Relaxed point defects in NLa2S2Na (P-3m1)

Each is one defect in a periodic cell, named by the atoms that it adds and removes. Nearby atoms may have rearranged, and its site needn't be the most stable one. Unless it was free, the lattice is the bulk crystal's, which may come from another functional.

One La vacancy (La19N10Na10S20, net moment 1 μB), relaxed in r2SCAN:
59
Lattice="10.0101 -3.4676 0 6.006 3.4676 -9.8314 -2.002 3.4676 19.6629" pbc="T T T"
La 8.024 2.247 -8.477
S 9.974 1.245 -6.674
Na 8.03 -0.014 -4.897
Na 11.981 0.028 -4.934
Na 5.866 3.443 -4.859
S 3.929 2.315 -3.249
S 8.045 2.327 -3.181
S 9.959 -1.149 -3.104
La 6.017 1.128 -1.589
La 14.054 1.116 -1.563
La 2.022 1.102 -1.543
La 10.023 1.165 -1.425
N 12.347 0.113 -0.254
N 3.731 0.007 -0.094
N 7.458 0.231 0
N 10.069 3.197 0.039
N 5.766 3.559 0.016
S 11.157 -0.686 0.72
La 4.114 2.327 1.298
La 6.125 -1.165 1.528
La 8.041 2.068 1.567
La 11.82 2.197 1.649
S 8.176 -2.274 3.063
S 3.935 4.492 3.137
S 7.934 4.575 3.143
S 5.865 1.147 3.207
S 9.941 1.289 3.411
Na 8.038 -0.036 4.924
Na 5.982 3.416 4.933
Na 11.954 0.221 5.045
Na 9.971 3.508 4.995
Na 4.137 -0.089 5.052
S 5.991 5.721 6.636
S 5.997 -1.128 6.713
S 10.103 -1.145 6.677
S 4.008 2.266 6.739
S 7.953 2.302 6.75
S 12.009 2.405 6.775
La 3.982 4.582 8.343
La 2 1.142 8.43
La 9.95 1.195 8.382
La 7.973 4.663 8.356
La 6.069 1.067 8.479
N 3.932 6.474 9.657
N 8.092 0.313 9.762
N 2.064 3.131 9.916
N 10.2 3.473 9.916
N 6.127 3.693 9.912
La -0.03 2.261 11.304
La 7.999 2.314 11.349
La 3.877 2.332 11.425
La 11.979 2.367 11.42
S 6.001 1.133 12.959
S 9.984 1.122 13
S 4.043 4.653 13.027
Na 1.985 3.425 14.748
Na 7.971 -0.002 14.779
S 4.048 2.246 16.543
La 6.035 1.173 18.372
